Relaxed surfaces of Mn2Ir (Cmmm)

Miller indices refer to the conventional cell with roughly a = 3.8 Å, b = 11.4 Å, c = 3.8 Å. A slab's termination, or an adsorbate's site, needn't be the most stable one. Unless it was free, the lattice is the bulk crystal's, which may come from another functional.

A (131) slab (20 Ir and 40 Mn atoms), relaxed in r2SCAN:
60
Lattice="5.3251 0 0 2.4393 14.144 0 0 0 23.1941" pbc="T T F"
Mn 5.4 1.622 7.067
Mn 1.429 4.057 7.109
Mn 6.62 8.694 7.067
Mn 2.649 11.129 7.109
Mn 4.087 4.065 7.203
Mn 2.719 6.486 7.226
Mn 5.307 11.137 7.203
Mn 3.939 13.558 7.226
Ir 2.747 1.718 7.328
Ir 5.362 6.375 7.29
Ir 3.967 8.79 7.328
Ir 6.581 13.447 7.29
Mn 2.821 0.131 9.394
Ir 0.168 0.251 9.434
Mn 1.429 2.569 9.376
Mn 4.106 2.558 9.396
Ir 2.733 4.871 9.37
Mn 5.416 4.973 9.434
Mn 4.04 7.203 9.394
Ir 1.388 7.323 9.434
Mn 2.648 9.641 9.376
Mn 5.326 9.63 9.396
Ir 3.953 11.943 9.37
Mn 6.635 12.045 9.434
Mn 1.517 1.062 11.597
Mn 4.18 1.062 11.597
Ir 5.47 3.393 11.567
Mn 2.807 3.479 11.639
Mn 1.447 5.717 11.555
Ir 4.109 5.804 11.627
Mn 2.737 8.134 11.597
Mn 5.4 8.134 11.597
Ir 6.69 10.465 11.567
Mn 4.027 10.551 11.639
Mn 2.667 12.789 11.555
Ir 5.329 12.876 11.627
Ir 2.866 1.873 13.76
Mn 5.539 1.994 13.8
Mn 4.164 4.224 13.761
Ir 1.521 4.326 13.824
Mn 2.826 6.627 13.819
Mn 5.473 6.638 13.798
Ir 4.086 8.945 13.76
Mn 6.759 9.066 13.8
Mn 5.383 11.296 13.761
Ir 2.741 11.398 13.824
Mn 4.045 13.699 13.819
Mn 6.693 13.711 13.798
Ir 0.287 0.406 15.866
Ir 4.218 2.821 15.905
Ir 1.507 7.478 15.866
Ir 5.438 9.893 15.905
Mn 1.535 2.71 15.968
Mn 5.492 5.131 15.991
Mn 2.755 9.782 15.968
Mn 6.712 12.203 15.991
Mn 2.96 0.502 16.127
Mn 2.825 5.139 16.085
Mn 4.18 7.574 16.127
Mn 4.045 12.211 16.085

A (010) slab (4 Ir and 8 Mn atoms), relaxed in r2SCAN:
12
Lattice="3.7124 0 0 0 3.8177 0 0 0 24.2025" pbc="T T F"
Mn 1.856 0 7.013
Ir 0 1.909 7.375
Mn 0 0 9.169
Mn 1.856 1.909 9.169
Ir 0 1.909 11.082
Mn 1.856 0 11.209
Mn 1.856 1.909 12.993
Ir 0 0 13.121
Mn 1.856 0 15.034
Mn 0 1.909 15.034
Ir 0 0 16.826
Mn 1.856 1.909 17.19

A (151) slab (24 Ir and 48 Mn atoms), relaxed in r2SCAN:
72
Lattice="5.3251 0 0 2.2904 17.7029 0 0 0 24.3817" pbc="T T F"
Mn 4.194 1.183 7.172
Mn 2.676 10.034 7.172
Ir 1.49 1.535 7.392
Ir 5.298 10.386 7.392
Mn 5.481 3.727 7.721
Mn 3.964 12.579 7.721
Mn 2.851 3.669 7.813
Mn 6.658 12.521 7.813
Mn 1.492 6.024 8.425
Mn 5.3 14.876 8.425
Ir 4.129 5.911 8.457
Ir 2.612 14.763 8.457
Mn 5.4 8.21 8.76
Mn 3.882 17.062 8.76
Ir 2.754 8.23 9.023
Ir 6.562 17.082 9.023
Mn 2.882 1.676 9.579
Mn 5.537 1.706 9.557
Mn 1.365 10.527 9.579
Mn 4.019 10.557 9.557
Ir 1.513 3.938 10.119
Ir 5.321 12.79 10.119
Mn 4.191 4.034 10.192
Mn 2.673 12.885 10.192
Mn 2.818 6.185 10.719
Mn 6.625 15.037 10.719
Ir 5.499 6.311 10.756
Ir 3.982 15.162 10.756
Mn 1.441 8.543 11.298
Mn 4.127 8.549 11.293
Mn 2.61 17.4 11.293
Mn 5.249 17.394 11.298
Ir 4.254 1.965 11.851
Ir 2.737 10.817 11.851
Mn 1.591 2.023 11.97
Mn 5.399 10.875 11.97
Mn 5.549 4.22 12.411
Mn 4.032 13.072 12.411
Ir 2.886 4.279 12.531
Ir 6.694 13.13 12.531
Mn 1.496 6.546 13.089
Mn 4.182 6.552 13.084
Mn 2.664 15.404 13.084
Mn 5.304 15.398 13.089
Ir 5.449 8.785 13.625
Ir 3.931 17.636 13.625
Mn 4.323 0.058 13.663
Mn 2.805 8.91 13.663
Mn 2.949 2.21 14.189
Mn 1.432 11.061 14.189
Ir 0.302 2.306 14.262
Ir 4.11 11.157 14.262
Mn 1.603 4.538 14.825
Mn 4.258 4.568 14.803
Mn 2.74 13.419 14.803
Mn 5.411 13.39 14.825
Ir 2.869 6.865 15.358
Ir 6.677 15.717 15.358
Mn 5.548 6.885 15.622
Mn 4.031 15.736 15.622
Ir 3.011 0.333 15.924
Ir 1.493 9.184 15.924
Mn 0.323 0.219 15.957
Mn 4.131 9.071 15.957
Mn 4.29 2.575 16.568
Mn 2.772 11.426 16.568
Mn 1.659 2.516 16.66
Mn 5.467 11.368 16.66
Ir 5.65 4.709 16.99
Ir 4.133 13.56 16.99
Mn 2.946 5.061 17.21
Mn 6.754 13.913 17.21

A (111) slab (16 Ir and 32 Mn atoms), relaxed in r2SCAN:
48
Lattice="5.3251 0 0 2.5881 11.9743 0 0 0 23.8527" pbc="T T F"
Mn 4.073 1.74 7.175
Mn 2.705 7.727 7.175
Ir 1.411 1.48 7.375
Ir 5.368 7.467 7.375
Mn 1.44 5.345 7.923
Mn 5.397 11.332 7.923
Mn 4.085 5.365 8.039
Mn 2.717 11.353 8.039
Mn 5.424 3.143 8.914
Ir 2.752 3.261 8.896
Mn 4.055 9.13 8.914
Ir 6.709 9.248 8.896
Ir 4.122 0.973 9.729
Ir 2.754 6.961 9.729
Mn 1.469 1.064 9.802
Mn 5.426 7.052 9.802
Mn 1.439 4.81 10.605
Mn 4.093 4.794 10.639
Mn 2.725 10.781 10.639
Mn 5.396 10.798 10.605
Mn 2.817 2.538 11.48
Ir 5.473 2.65 11.519
Mn 6.774 8.525 11.48
Ir 4.105 8.637 11.519
Ir 1.518 0.38 12.334
Ir 5.474 6.367 12.334
Mn 4.174 0.491 12.372
Mn 2.805 6.478 12.372
Mn 1.53 4.222 13.214
Mn 4.184 4.206 13.248
Mn 2.815 10.193 13.248
Mn 5.486 10.209 13.214
Mn 5.522 1.965 14.05
Ir 2.869 2.056 14.123
Mn 4.153 7.952 14.05
Ir 6.826 8.043 14.123
Mn 5.524 5.874 14.939
Mn 4.156 11.861 14.939
Ir 2.87 5.756 14.957
Ir 6.827 11.743 14.957
Mn 1.538 3.651 15.814
Mn 5.494 9.638 15.814
Mn 4.183 3.672 15.93
Mn 2.814 9.659 15.93
Ir 5.58 1.549 16.478
Ir 4.212 7.537 16.478
Mn 2.918 1.289 16.677
Mn 6.875 7.276 16.677
